Relaxed surfaces of La2Ca3Ni6 (R-3m)

Miller indices refer to the conventional cell with roughly a = 4.0 Å, c = 54.9 Å. A slab's termination, or an adsorbate's site, needn't be the most stable one. Unless it was free, the lattice is the bulk crystal's, which may come from another functional.

A (0001) slab (6 Ca, 4 La and 12 Ni atoms), relaxed in r2SCAN+rVV10 with the first 16 atoms held:
22
Lattice="3.9866 0 0 -1.9933 3.4525 0 0 0 49.4971" pbc="T T F"
Ni 1.993 1.151 13.077
Ni 0 2.302 13.067
La 0 0 15.078
Ni 1.993 1.151 17.128
Ni 0 2.302 17.127
La 0 0 19.177
Ni 1.993 1.151 21.188
Ni 0 2.302 21.178
Ca 0 0 23.062
Ca 1.993 1.151 26.435
Ca 0 2.302 29.808
Ni 0 0 31.692
Ni 1.993 1.151 31.682
La 0 2.302 33.693
Ni 0 0 35.743
Ni 1.993 1.151 35.742
Ca 0 2.302 7.862
Ca 0 0 11.212
La 0 2.302 37.783
Ni 0 0 39.828
Ni 1.993 1.151 39.828
Ca 0 2.302 41.625

A (0 1 -1 11) slab (24 Ca, 16 La and 48 Ni atoms), relaxed in r2SCAN+rVV10:
88
Lattice="3.9866 0 0 0 45.0232 0 0 0 26.3101" pbc="T T F"
Ca 0 12.428 8.052
Ca 1.993 34.939 8.052
Ni 1.993 10.396 8.252
Ni 0 32.908 8.252
La 1.993 7.607 8.686
La 0 30.119 8.686
Ni 0 5.445 8.766
Ni 1.993 27.957 8.766
Ca 1.993 15.962 8.922
Ca 0 38.473 8.922
La 0 2.397 9.108
Ni 0 9.762 9.085
La 1.993 24.909 9.108
Ni 1.993 32.274 9.085
Ni 1.993 0.273 9.214
Ni 0 22.785 9.214
Ni 1.993 4.614 9.488
Ni 0 27.126 9.488
Ca 0 19.77 9.626
Ca 1.993 42.281 9.626
Ni 1.993 21.944 9.956
Ni 0 44.455 9.956
Ni 0 8.448 10.913
Ni 1.993 30.96 10.913
Ca 1.993 10.686 10.997
Ca 0 33.197 10.997
Ni 1.993 3.197 11.264
Ni 0 25.708 11.264
La 0 5.578 11.54
La 1.993 28.089 11.54
Ca 0 14.119 11.704
Ni 1.993 20.465 11.695
Ca 1.993 36.631 11.704
Ni 0 42.976 11.695
Ni 1.993 7.859 11.837
Ni 0 30.371 11.837
La 1.993 0.294 11.957
La 0 22.806 11.957
Ni 0 2.576 12.197
Ni 1.993 25.088 12.197
Ca 1.993 17.645 12.447
Ca 0 40.157 12.447
Ni 0 19.818 12.595
Ni 1.993 42.33 12.595
Ni 1.993 6.576 13.715
Ni 0 29.088 13.715
Ca 0 8.749 13.863
Ca 1.993 31.261 13.863
Ni 0 1.306 14.113
Ni 1.993 23.818 14.113
La 1.993 3.589 14.354
La 0 26.1 14.354
Ni 0 18.535 14.473
Ni 1.993 41.047 14.473
Ni 0 5.93 14.616
Ca 1.993 12.275 14.606
Ni 1.993 28.441 14.616
Ca 0 34.787 14.606
La 1.993 20.817 14.77
La 0 43.328 14.77
Ni 1.993 0.686 15.046
Ni 0 23.198 15.046
Ca 0 15.709 15.313
Ca 1.993 38.22 15.313
Ni 1.993 17.947 15.397
Ni 0 40.458 15.397
Ni 0 4.451 16.354
Ni 1.993 26.962 16.354
Ca 1.993 6.625 16.684
Ca 0 29.136 16.684
Ni 0 21.78 16.822
Ni 1.993 44.292 16.822
Ni 1.993 3.61 17.096
Ni 0 26.121 17.096
La 0 1.486 17.202
Ni 1.993 16.632 17.225
La 1.993 23.997 17.202
Ni 0 39.144 17.225
Ca 0 10.433 17.388
Ca 1.993 32.944 17.388
Ni 1.993 20.949 17.544
Ni 0 43.461 17.544
La 0 18.787 17.624
La 1.993 41.299 17.624
Ni 0 15.998 18.058
Ni 1.993 38.51 18.058
Ca 1.993 13.967 18.258
Ca 0 36.478 18.258

A (01-18) slab (24 Ca, 16 La and 48 Ni atoms), relaxed in r2SCAN+rVV10:
88
Lattice="3.9866 0 0 0 41.5346 0 0 0 31.6478" pbc="T T F"
Ni 1.993 2.871 8.107
La 1.993 0.329 9.016
Ni 0 2.461 9.055
Ni 0 39.696 9.44
La 0 36.786 10.222
Ni 1.993 39.007 10.277
Ni 1.993 34.712 10.648
Ca 1.993 3.728 10.783
Ca 1.993 24.351 10.848
Ni 0 1.513 11.104
Ca 0 7.375 11.325
Ni 0 22.358 11.305
Ca 0 27.971 11.279
Ca 1.993 31.8 11.492
Ni 0 33.994 11.504
Ca 1.993 10.899 11.743
Ni 1.993 1.058 12.111
La 0 19.645 12.11
Ni 1.993 21.842 12.214
La 0 40.294 12.154
Ni 1.993 37.904 12.263
Ni 1.993 17.508 12.488
La 1.993 14.527 13.28
Ni 0 16.78 13.32
Ni 0 37.445 13.286
Ni 0 32.795 13.442
La 1.993 35.144 13.357
Ni 0 12.222 13.461
Ca 0 2.226 13.94
Ca 0 23.014 13.991
Ni 1.993 0.033 14.155
Ni 1.993 20.782 14.198
Ca 1.993 5.807 14.281
Ca 1.993 26.513 14.271
Ni 1.993 11.657 14.449
Ni 1.993 32.284 14.424
Ca 0 9.418 14.624
Ca 0 30.102 14.569
La 1.993 18.024 15.211
Ni 0 20.323 15.192
La 1.993 38.746 15.245
Ni 0 41.048 15.172
Ni 0 15.607 15.271
Ni 0 36.48 15.371
Ni 1.993 15.109 16.277
La 0 12.842 16.403
La 0 33.564 16.436
Ni 1.993 35.981 16.376
Ni 1.993 10.54 16.476
Ni 1.993 31.266 16.455
Ca 1.993 0.635 17.024
Ca 1.993 21.486 17.078
Ni 0 19.305 17.223
Ni 0 39.931 17.199
Ca 0 4.245 17.366
Ca 0 25.075 17.376
Ni 0 30.806 17.449
Ni 0 10.021 17.493
Ca 1.993 7.827 17.707
Ca 1.993 28.574 17.654
Ni 1.993 18.793 18.205
Ni 1.993 39.366 18.187
La 0 16.444 18.29
Ni 1.993 34.809 18.327
Ni 1.993 14.143 18.362
La 0 37.061 18.368
Ni 0 34.081 19.16
Ni 0 13.685 19.385
Ni 0 29.745 19.433
Ni 0 8.996 19.537
La 1.993 11.295 19.494
La 1.993 31.943 19.537
Ca 0 40.688 19.906
Ni 1.993 17.595 20.143
Ca 0 19.788 20.155
Ca 1.993 2.677 20.323
Ni 1.993 29.23 20.342
Ca 1.993 23.617 20.368
Ni 1.993 8.54 20.544
Ca 0 27.237 20.799
Ca 0 6.325 20.865
Ni 0 16.876 20.999
Ni 0 12.581 21.37
La 1.993 14.802 21.426
Ni 1.993 11.893 22.208
Ni 1.993 7.593 22.593
La 0 9.724 22.632
Ni 0 7.182 23.54

A (2 0 -2 17) slab (24 Ca, 16 La and 48 Ni atoms, net moment 0.5 μB), relaxed in r2SCAN+rVV10 with the first 32 atoms held:
88
Lattice="3.9866 0 0 -1.9933 42.0575 0 0 0 27.7769" pbc="T T F"
Ni 1.993 6.271 11.891
Ca 0 8.465 12.037
Ni 0 22.903 12.251
La 1.993 25.252 12.316
Ni 0 27.559 12.404
Ca 0 12.522 12.506
Ni 1.993 39.542 12.608
La 0 41.849 12.695
Ni 0 2.141 12.761
Ca 0 16.578 12.974
Ni 1.993 18.773 13.121
Ni 1.993 28.103 13.419
Ca 0 30.297 13.566
Ni 1.993 2.677 13.779
La 0 5.027 13.845
Ni 1.993 7.333 13.932
Ca 0 34.354 14.034
Ni 0 19.316 14.136
La 1.993 21.623 14.223
Ni 0 23.972 14.289
Ca 0 38.41 14.502
Ni 1.993 40.605 14.649
Ni 0 7.877 14.947
Ca 1.993 10.071 15.094
Ni 1.993 24.509 15.307
La 0 26.858 15.373
Ni 1.993 29.165 15.46
Ca 1.993 14.128 15.562
Ni 0 41.148 15.664
La 0 1.397 15.752
Ni 1.993 3.747 15.817
Ca 1.993 18.184 16.031
Ni 1.993 4.197 8.029
Ni 0 16.441 8.006
La 1.993 18.398 8.074
Ca 0 31.344 8.238
Ni 0 20.561 8.438
Ca 0 35.361 8.46
Ni 1.993 37.379 8.818
Ni 0 4.714 8.926
Ca 1.993 6.817 9.006
La 0 23.528 9.216
Ni 1.993 21.277 9.274
Ca 1.993 10.922 9.611
Ni 1.993 25.626 9.597
La 1.993 40.175 9.584
Ni 0 37.95 9.682
Ca 1.993 15.073 9.754
Ni 1.993 0.227 9.96
Ni 0 17.228 10.108
Ca 1.993 28.565 10.448
Ni 0 26.36 10.452
La 1.993 3.272 10.604
Ni 0 0.936 10.822
Ni 0 5.727 10.936
Ca 1.993 32.83 11.044
Ni 1.993 17.712 11.108
La 0 20.025 11.153
Ni 1.993 22.429 11.24
Ca 1.993 36.803 11.505
Ni 0 39.038 11.648
Ni 0 20.407 16.136
Ni 0 29.659 16.423
Ca 1.993 31.899 16.565
Ni 0 4.233 16.83
La 1.993 6.609 16.875
Ni 0 8.934 16.993
Ni 1.993 20.965 17.11
Ca 1.993 35.929 17.057
Ni 1.993 25.67 17.267
La 0 23.371 17.448
Ni 1.993 0.301 17.618
Ca 1.993 40.208 17.601
Ni 1.993 9.404 18.057
Ca 0 11.606 18.062
Ni 0 26.4 18.107
Ni 0 30.731 18.393
Ni 0 1.049 18.476
Ca 0 15.766 18.472
La 1.993 28.503 18.481
La 1.993 3.143 18.844
Ni 0 5.403 18.788
Ca 0 19.962 18.998
Ni 1.993 22.089 19.048
Ni 1.993 31.285 19.27
Ca 0 33.317 19.499
Ni 1.993 6.213 19.635
La 0 8.19 19.819

A (0 1 -1 11) slab (24 Ca, 16 La and 48 Ni atoms), relaxed in r2SCAN+rVV10:
88
Lattice="3.9866 0 0 0 45.0232 0 0 0 27.0595" pbc="T T F"
La 1.993 0.192 8.099
Ni 0 2.252 8.191
Ni 1.993 20.996 8.214
La 0 23.147 8.202
Ni 0 43.061 8.269
Ni 1.993 25.169 8.449
Ca 1.993 36.365 8.368
Ca 1.993 18.065 8.604
Ca 0 40.085 8.869
Ni 0 20.148 8.962
Ni 1.993 42.289 9.07
Ca 0 8.528 9.486
Ni 1.993 6.456 9.632
La 1.993 3.594 10.045
Ca 1.993 31.235 9.98
Ni 0 1.203 10.182
Ni 0 29.209 10.191
Ca 1.993 12.126 10.352
Ni 1.993 23.973 10.362
La 0 26.37 10.408
Ni 0 5.85 10.472
Ni 0 18.585 10.645
Ni 1.993 40.907 10.892
La 1.993 20.983 10.955
Ni 1.993 28.555 10.992
La 0 43.284 10.992
Ni 1.993 0.613 11.146
Ca 0 34.567 11.121
Ni 0 23.316 11.285
Ca 0 15.709 11.374
Ni 1.993 17.89 11.529
Ca 1.993 38.125 11.799
Ni 0 40.302 11.84
Ni 0 4.532 12.305
Ca 1.993 6.783 12.374
Ni 1.993 27.138 12.742
Ca 0 29.393 12.941
Ca 0 10.295 13.124
Ni 0 21.9 13.091
Ni 1.993 44.371 13.062
La 0 1.7 13.151
Ni 1.993 3.969 13.259
Ni 1.993 16.572 13.41
La 1.993 24.253 13.361
Ni 0 26.51 13.65
La 0 18.829 13.699
Ni 0 39.113 13.8
Ca 1.993 32.787 13.936
La 1.993 41.381 13.908
Ni 1.993 21.181 13.968
Ni 0 43.734 13.997
Ca 1.993 13.689 14.118
Ni 0 15.944 14.317
Ca 0 36.299 14.686
Ni 1.993 38.55 14.754
Ni 1.993 2.78 15.22
Ca 0 4.957 15.26
Ni 0 25.191 15.531
Ca 1.993 27.372 15.686
Ni 1.993 19.766 15.774
Ca 1.993 8.514 15.939
Ni 0 42.469 15.913
Ni 0 14.526 16.068
La 0 22.098 16.104
La 1.993 44.821 16.067
Ni 0 2.175 16.167
Ni 1.993 24.497 16.415
Ni 1.993 37.232 16.587
La 1.993 16.711 16.652
Ni 0 19.108 16.698
Ca 0 30.956 16.707
Ni 1.993 13.873 16.869
Ni 1.993 41.879 16.877
La 0 39.488 17.014
Ca 0 11.847 17.08
Ni 0 36.625 17.427
Ca 1.993 34.554 17.573
Ni 0 0.793 17.99
Ni 1.993 22.934 18.097
Ca 1.993 2.997 18.191
Ca 0 25.017 18.456
Ni 0 17.913 18.611
Ca 0 6.717 18.692
Ni 1.993 0.021 18.791
Ni 0 22.086 18.845
La 1.993 19.935 18.858
Ni 1.993 40.83 18.868
La 0 42.89 18.961

A (2 0 -2 17) slab (24 Ca, 16 La and 48 Ni atoms, net moment 0.1 μB), relaxed in r2SCAN+rVV10 with the first 33 atoms held:
88
Lattice="3.9866 0 0 -1.9933 42.0575 0 0 0 27.7632" pbc="T T F"
Ni 1.993 9.483 11.789
Ca 0 11.677 11.936
Ni 0 26.115 12.149
La 1.993 28.464 12.215
Ni 0 30.771 12.303
Ca 0 15.734 12.404
Ni 0 0.697 12.506
La 1.993 3.003 12.594
Ni 0 5.353 12.659
Ca 0 19.79 12.873
Ni 1.993 21.985 13.02
Ni 1.993 31.315 13.317
Ca 0 33.509 13.464
Ni 1.993 5.889 13.677
La 0 8.239 13.743
Ni 1.993 10.545 13.831
Ca 0 37.566 13.932
Ni 0 22.528 14.034
La 1.993 24.835 14.122
Ni 0 27.184 14.187
Ca 0 41.622 14.401
Ni 0 1.759 14.548
Ni 0 11.089 14.845
Ca 1.993 13.283 14.992
Ni 1.993 27.721 15.205
La 0 30.07 15.271
Ni 1.993 32.377 15.359
Ca 1.993 17.34 15.46
Ni 1.993 2.303 15.562
La 0 4.609 15.65
Ni 1.993 6.959 15.715
Ca 1.993 21.396 15.929
Ni 0 23.591 16.076
Ni 0 19.654 7.901
La 1.993 21.603 7.972
Ca 0 34.557 8.133
Ni 0 23.77 8.339
Ca 0 38.575 8.359
Ni 1.993 40.595 8.71
Ni 0 7.757 8.913
Ca 1.993 9.891 8.945
La 0 26.738 9.116
Ni 1.993 24.485 9.175
La 0 1.33 9.483
Ca 1.993 14.088 9.496
Ni 1.993 28.836 9.498
Ca 1.993 18.279 9.647
Ni 0 41.163 9.577
Ni 1.993 3.442 9.866
Ni 0 20.435 10.006
Ca 1.993 31.777 10.346
Ni 0 29.571 10.351
La 1.993 6.487 10.52
Ni 0 4.183 10.699
Ni 0 8.901 10.838
Ca 1.993 36.042 10.941
Ni 1.993 20.92 11.007
La 0 23.234 11.051
Ni 1.993 25.638 11.14
Ca 1.993 40.016 11.399
Ni 1.993 0.197 11.543
Ni 0 32.869 16.322
Ca 1.993 35.11 16.466
Ni 0 7.435 16.727
La 1.993 9.841 16.813
Ni 0 12.154 16.858
Ni 1.993 24.168 17.029
Ca 1.993 39.138 16.957
Ni 1.993 28.878 17.167
La 0 26.578 17.343
Ca 0 1.359 17.5
Ni 1.993 3.506 17.516
Ni 1.993 12.64 17.859
Ni 0 29.609 18.003
Ca 0 14.796 18.215
Ni 0 33.939 18.292
Ni 0 4.25 18.367
Ca 0 18.986 18.368
La 1.993 31.712 18.382
Ni 0 8.593 18.69
La 1.993 6.347 18.753
Ca 0 23.178 18.921
Ni 1.993 25.311 18.956
Ni 1.993 34.493 19.171
Ca 0 36.525 19.402
Ni 1.993 9.312 19.527
La 0 11.476 19.894
Ni 1.993 13.426 19.962

A (10-17) slab (24 Ca, 16 La and 48 Ni atoms), relaxed in r2SCAN+rVV10 with the first 32 atoms held:
88
Lattice="3.9866 0 0 0 40.5667 0 0 0 28.0717" pbc="T T F"
Ni 1.993 2.286 12.044
Ni 0 22.569 12.044
La 0 4.624 12.286
Ca 0 16.208 12.289
La 1.993 24.907 12.286
Ca 1.993 36.491 12.289
Ni 1.993 6.917 12.548
Ni 0 27.201 12.548
Ni 1.993 18.385 12.601
Ni 0 38.669 12.601
Ni 0 7.383 13.6
Ni 1.993 27.666 13.6
Ni 0 18.851 13.653
Ni 1.993 39.134 13.653
La 0 0.861 13.915
Ca 1.993 9.56 13.912
La 1.993 21.145 13.915
Ca 0 29.843 13.912
Ni 1.993 3.199 14.157
Ni 0 23.482 14.157
Ca 1.993 13.57 14.685
Ca 0 33.853 14.685
Ni 0 3.657 15.213
Ni 1.993 23.94 15.213
La 1.993 5.995 15.455
Ca 1.993 17.579 15.458
La 0 26.278 15.455
Ca 0 37.863 15.458
Ni 0 8.288 15.716
Ni 1.993 28.572 15.716
Ni 0 19.757 15.769
Ni 1.993 40.04 15.769
Ni 1.993 0.623 7.98
Ni 0 20.907 7.98
Ca 1.993 10.987 8.665
Ca 0 31.27 8.665
Ni 0 1.047 8.927
Ni 1.993 21.33 8.927
La 1.993 3.202 9.061
La 0 23.485 9.061
Ca 1.993 14.937 9.204
Ca 0 35.22 9.204
Ni 0 5.292 9.614
Ni 0 16.984 9.625
Ni 1.993 25.576 9.614
Ni 1.993 37.267 9.625
Ni 1.993 5.912 10.509
Ni 0 26.195 10.509
Ni 1.993 17.419 10.559
La 0 19.752 10.56
Ni 0 37.703 10.559
La 1.993 40.036 10.56
Ca 0 8.1 10.687
Ca 1.993 28.383 10.687
Ni 0 1.856 11.041
Ni 1.993 22.139 11.041
Ca 0 12.256 11.587
Ca 1.993 32.54 11.587
Ni 1.993 8.695 16.724
Ni 0 28.979 16.724
Ni 1.993 20.226 16.797
Ni 0 40.509 16.797
La 1.993 2.289 17.043
Ca 0 10.936 17.037
La 0 22.573 17.043
Ca 1.993 31.219 17.037
Ni 0 4.633 17.335
Ni 1.993 24.916 17.335
Ca 0 14.913 17.831
Ca 1.993 35.196 17.831
Ni 1.993 5.055 18.448
Ni 0 25.339 18.448
La 0 7.418 18.664
Ca 0 19.156 18.663
La 1.993 27.701 18.664
Ca 1.993 39.44 18.663
Ni 0 1.03 18.812
Ni 1.993 9.629 18.763
Ni 1.993 21.314 18.812
Ni 0 29.912 18.763
Ni 0 10.103 19.69
Ni 1.993 30.386 19.69
Ni 1.993 1.719 19.757
Ni 0 22.002 19.757
La 0 3.663 20.092
Ca 1.993 12.118 20.072
La 1.993 23.946 20.092
Ca 0 32.401 20.072

A (0 2 -2 13) slab (24 Ca, 16 La and 48 Ni atoms, net moment 2.6 μB), relaxed in r2SCAN+rVV10 with the first 33 atoms held:
88
Lattice="3.9866 0 0 1.9933 40.1236 0 0 0 28.3771" pbc="T T F"
Ni 1.993 5.579 12.548
Ni 1.993 30.051 12.46
Ca 1.993 11.943 12.625
Ni 3.987 21.238 12.639
Ca 3.987 15.502 12.815
La 3.987 27.757 12.779
La 3.987 3.247 12.852
Ni 3.987 9.766 12.991
Ca 1.993 19.061 13.005
Ni 1.993 25.425 13.082
Ni 1.993 0.953 13.17
Ni 1.993 9.346 14.062
Ni 3.987 0.532 14.241
Ni 3.987 24.997 14.15
Ca 3.987 31.361 14.227
La 3.987 7.051 14.38
Ca 1.993 34.92 14.417
La 1.993 22.665 14.453
Ni 1.993 29.184 14.592
Ca 3.987 38.479 14.607
Ni 1.993 4.72 14.684
Ni 3.987 20.371 14.772
Ni 3.987 28.764 15.664
Ni 3.987 4.292 15.752
Ca 3.987 10.656 15.829
Ni 1.993 19.95 15.843
Ca 1.993 14.215 16.019
La 1.993 26.469 15.982
La 1.993 1.96 16.055
Ni 1.993 8.479 16.194
Ca 3.987 17.773 16.208
Ni 3.987 24.138 16.285
Ni 1.993 39.789 16.373
Ca 3.987 33.789 7.915
Ni 3.987 3.252 7.996
La 3.987 9.608 8.116
Ca 1.993 1.11 8.246
La 1.993 25.314 8.217
Ca 1.993 37.438 8.191
Ni 1.993 7.675 8.495
Ni 1.993 31.785 8.45
Ni 3.987 23.37 8.597
Ni 3.987 6.973 9.435
Ni 3.987 31.358 9.391
La 1.993 4.662 9.453
La 1.993 29.128 9.531
Ca 3.987 13.172 9.551
Ni 1.993 22.713 9.56
Ni 1.993 10.985 9.748
Ca 1.993 16.791 9.779
Ca 3.987 20.519 9.752
Ni 3.987 26.761 9.818
Ni 3.987 2.32 10.036
Ni 3.987 10.633 10.86
Ni 1.993 26.358 10.935
Ni 1.993 1.867 11.073
Ca 1.993 32.658 11.082
La 1.993 8.317 11.206
La 3.987 24.012 11.29
Ca 3.987 36.184 11.268
Ni 3.987 30.423 11.435
Ca 1.993 39.816 11.375
Ni 3.987 5.968 11.49
Ni 1.993 21.676 11.6
Ni 3.987 8.047 17.204
Ni 1.993 23.741 17.302
Ni 3.987 39.41 17.408
Ca 1.993 29.977 17.487
Ca 3.987 33.666 17.473
Ni 3.987 27.802 17.722
Ni 3.987 3.301 17.802
La 1.993 5.644 17.781
La 3.987 21.364 17.834
Ni 1.993 19.02 17.899
Ca 1.993 37.304 17.942
Ni 1.993 27.205 18.631
Ni 1.993 2.714 18.733
Ni 3.987 18.647 18.857
Ca 1.993 9.351 19.018
Ca 3.987 13.04 19.073
La 3.987 25.131 19.247
La 3.987 0.642 19.312
Ni 3.987 7.248 19.308
Ca 1.993 16.605 19.337
Ni 1.993 22.98 19.434
Ni 3.987 38.794 19.562
Ni 1.993 6.817 20.248
Ni 3.987 22.574 20.389

A (0 2 -2 13) slab (24 Ca, 16 La and 48 Ni atoms, net moment 4.7 μB), relaxed in r2SCAN+rVV10:
88
Lattice="3.9866 0 0 1.9933 40.1236 0 0 0 27.5618" pbc="T T F"
Ni 1.993 9.029 7.852
Ni 3.987 24.982 8
Ni 3.987 0.647 8.146
La 3.987 7.076 8.104
La 1.993 22.946 8.213
Ca 3.987 31.254 8.218
Ca 1.993 34.864 8.413
Ca 3.987 38.646 8.409
Ni 1.993 5.014 8.691
Ni 3.987 20.856 8.717
Ni 1.993 29.309 8.805
Ca 3.987 10.526 9.45
La 1.993 2.081 9.594
Ni 3.987 4.379 9.6
Ni 1.993 20.215 9.628
La 1.993 26.587 9.642
Ni 3.987 28.843 9.736
Ca 1.993 14.219 9.78
Ca 3.987 18.017 9.761
Ni 1.993 8.415 10.015
Ni 3.987 24.253 10.132
Ni 1.993 39.865 10.197
Ni 3.987 8.057 11.081
Ni 1.993 23.826 11.179
Ni 3.987 39.418 11.239
La 1.993 5.755 11.352
La 3.987 21.49 11.382
Ca 1.993 30.083 11.45
Ca 3.987 33.611 11.517
Ca 1.993 37.243 11.529
Ni 3.987 3.373 11.645
Ni 1.993 19.131 11.638
Ni 3.987 27.862 11.762
Ni 1.993 2.962 12.692
Ni 3.987 18.678 12.659
Ca 1.993 9.368 12.79
Ca 3.987 12.887 12.839
Ni 1.993 27.462 12.789
La 3.987 0.699 13.003
Ca 1.993 16.513 12.959
La 3.987 25.21 13.004
Ni 3.987 7.209 13.201
Ni 1.993 22.879 13.269
Ni 3.987 38.483 13.326
Ni 1.993 6.79 14.236
Ni 3.987 22.394 14.292
Ni 1.993 38.063 14.361
La 3.987 4.451 14.559
La 1.993 20.063 14.558
Ca 3.987 28.76 14.603
Ca 1.993 32.385 14.723
Ni 3.987 17.811 14.773
Ca 3.987 35.905 14.772
Ni 1.993 2.187 14.87
Ni 1.993 26.595 14.903
Ni 1.993 17.41 15.8
Ni 3.987 1.776 15.917
Ni 3.987 26.142 15.923
Ca 3.987 8.03 16.033
Ca 1.993 11.661 16.045
Ca 3.987 15.189 16.112
La 1.993 23.783 16.18
La 3.987 39.518 16.21
Ni 1.993 5.854 16.323
Ni 3.987 21.446 16.383
Ni 1.993 37.216 16.481
Ni 3.987 5.408 17.364
Ni 1.993 21.02 17.43
Ni 3.987 36.858 17.547
Ni 1.993 16.43 17.826
Ca 1.993 27.255 17.801
Ca 3.987 31.054 17.781
La 3.987 18.686 17.92
Ni 3.987 25.058 17.934
Ni 3.987 0.77 17.962
La 1.993 3.068 17.968
Ca 1.993 34.747 18.112
Ni 3.987 15.964 18.757
Ni 1.993 24.417 18.844
Ni 1.993 0.135 18.871
Ca 3.987 10.409 19.149
Ca 1.993 6.627 19.152
Ca 1.993 14.019 19.343
La 3.987 22.326 19.349
Ni 3.987 4.503 19.416
La 1.993 38.197 19.458
Ni 1.993 20.291 19.561
Ni 3.987 36.244 19.709

A (01-15) slab (24 Ca, 16 La and 48 Ni atoms), relaxed in r2SCAN+rVV10:
88
Lattice="3.9866 0 0 0 38.9682 0 0 0 30.8392" pbc="T T F"
Ni 1.993 5.346 8.101
Ni 0 24.83 8.101
Ni 0 5.098 9.101
Ni 1.993 24.582 9.101
La 1.993 2.985 9.401
La 0 22.469 9.401
Ni 0 0.909 10.162
Ni 1.993 20.393 10.162
Ca 1.993 13.843 10.501
Ca 0 33.327 10.501
Ca 1.993 6.628 10.607
Ca 0 10.316 10.626
Ca 0 26.112 10.607
Ca 1.993 29.8 10.626
Ni 1.993 0.368 11.104
Ni 0 19.852 11.104
Ni 0 4.494 11.275
Ni 1.993 23.978 11.275
La 1.993 17.652 11.427
La 0 37.137 11.427
Ni 0 15.421 11.983
Ni 1.993 34.906 11.983
Ni 1.993 4.203 12.34
Ni 0 23.687 12.34
La 0 1.941 12.744
La 1.993 21.425 12.744
Ni 1.993 15.036 13.054
Ni 0 34.52 13.054
Ni 0 19.066 13.237
Ni 1.993 38.55 13.237
Ca 0 12.859 13.588
Ca 1.993 32.343 13.588
Ca 1.993 9.245 13.781
Ca 0 28.729 13.781
Ca 0 5.652 13.961
Ca 1.993 25.136 13.961
Ni 1.993 18.762 14.312
Ni 0 38.246 14.312
Ni 1.993 3.514 14.518
Ni 0 22.998 14.518
La 0 16.534 14.787
La 1.993 36.018 14.787
Ni 1.993 14.279 15.236
Ni 0 33.763 15.236
Ni 0 3.166 15.603
Ni 1.993 22.65 15.603
La 1.993 0.911 16.053
La 0 20.395 16.053
Ni 0 13.931 16.321
Ni 1.993 33.415 16.321
Ni 1.993 18.167 16.528
Ni 0 37.651 16.528
Ca 1.993 11.793 16.879
Ca 0 31.277 16.879
Ca 0 8.2 17.058
Ca 1.993 27.684 17.058
Ca 1.993 4.586 17.251
Ca 0 24.07 17.251
Ni 0 17.863 17.603
Ni 1.993 37.347 17.603
Ni 0 2.408 17.785
Ni 1.993 21.893 17.785
La 1.993 15.504 18.096
La 0 34.988 18.096
Ni 0 13.242 18.5
Ni 1.993 32.726 18.5
Ni 1.993 2.023 18.856
Ni 0 21.507 18.856
La 1.993 19.276 19.412
La 0 38.761 19.412
Ni 1.993 12.951 19.564
Ni 0 32.435 19.564
Ni 0 17.077 19.735
Ni 1.993 36.561 19.735
Ca 1.993 7.129 20.213
Ca 0 10.817 20.232
Ca 0 26.613 20.213
Ca 1.993 30.301 20.232
Ca 0 3.602 20.338
Ca 1.993 23.086 20.338
Ni 1.993 16.536 20.677
Ni 0 36.02 20.677
La 0 14.459 21.439
La 1.993 33.944 21.439
Ni 1.993 12.347 21.738
Ni 0 31.831 21.738
Ni 0 12.099 22.739
Ni 1.993 31.583 22.739

A (10-14) slab (24 Ca, 16 La and 48 Ni atoms), relaxed in r2SCAN+rVV10:
88
Lattice="3.9866 0 0 0 38.3515 0 0 0 32.1082" pbc="T T F"
Ni 1.993 4.221 8.128
La 0 36.403 8.441
Ni 0 4.516 9.119
Ni 1.993 38.244 9.093
Ca 0 32.713 9.41
Ca 1.993 6.539 9.688
Ni 1.993 34.823 9.877
Ni 0 0.424 10.137
La 1.993 2.739 10.421
Ni 0 35.026 11.033
Ca 1.993 10.372 11.197
Ca 1.993 29.745 11.181
Ni 0 5.028 11.315
Ni 0 24.178 11.258
La 1.993 17.917 11.588
La 1.993 37.234 11.707
Ni 0 19.773 12.22
Ni 0 1.164 12.293
Ni 1.993 24.461 12.256
Ni 1.993 5.319 12.39
Ca 1.993 14.213 12.524
Ca 1.993 33.455 12.586
Ca 0 26.505 12.831
Ca 0 7.437 12.99
Ni 0 16.335 13.04
Ni 1.993 20.322 13.252
Ni 0 35.524 13.275
Ni 1.993 1.446 13.383
La 0 22.663 13.527
La 0 3.666 13.955
Ni 1.993 16.552 14.18
Ca 0 11.246 14.41
Ca 0 30.446 14.405
Ni 1.993 35.812 14.374
Ni 1.993 24.96 14.454
Ni 1.993 5.928 14.596
La 0 18.786 14.832
La 0 38.074 15.04
Ni 1.993 21.083 15.398
Ni 0 25.265 15.526
Ni 1.993 1.948 15.624
Ni 0 6.231 15.692
Ca 0 15.016 15.764
Ca 0 34.298 15.952
Ca 1.993 27.373 16.157
Ca 1.993 8.304 16.344
Ni 1.993 17.088 16.416
Ni 0 21.371 16.484
Ni 1.993 36.405 16.582
Ni 0 2.237 16.71
La 1.993 23.596 17.068
La 1.993 4.534 17.276
Ni 0 17.391 17.512
Ca 1.993 12.074 17.699
Ni 0 25.859 17.734
Ca 1.993 31.225 17.703
Ni 0 36.711 17.654
Ni 0 6.768 17.928
La 1.993 19.653 18.153
La 1.993 0.657 18.58
Ni 0 21.873 18.726
Ni 1.993 26.147 18.833
Ni 0 2.997 18.856
Ni 1.993 6.986 19.068
Ca 1.993 15.882 19.119
Ca 1.993 35.167 19.278
Ca 0 28.216 19.522
Ca 0 9.107 19.585
Ni 0 18 19.719
Ni 1.993 22.156 19.815
Ni 1.993 3.545 19.889
Ni 0 37.211 19.852
La 0 24.437 20.402
La 0 5.402 20.519
Ni 1.993 18.292 20.793
Ni 1.993 37.495 20.85
Ca 0 12.948 20.913
Ca 0 31.925 20.926
Ni 1.993 26.645 21.076
La 0 20.58 21.686
Ni 1.993 22.895 21.971
Ni 0 26.849 22.231
Ca 0 16.781 22.42
Ca 1.993 28.959 22.698
Ni 1.993 18.804 22.989
Ni 0 23.425 23.015
La 1.993 25.268 23.666
Ni 0 19.101 23.979
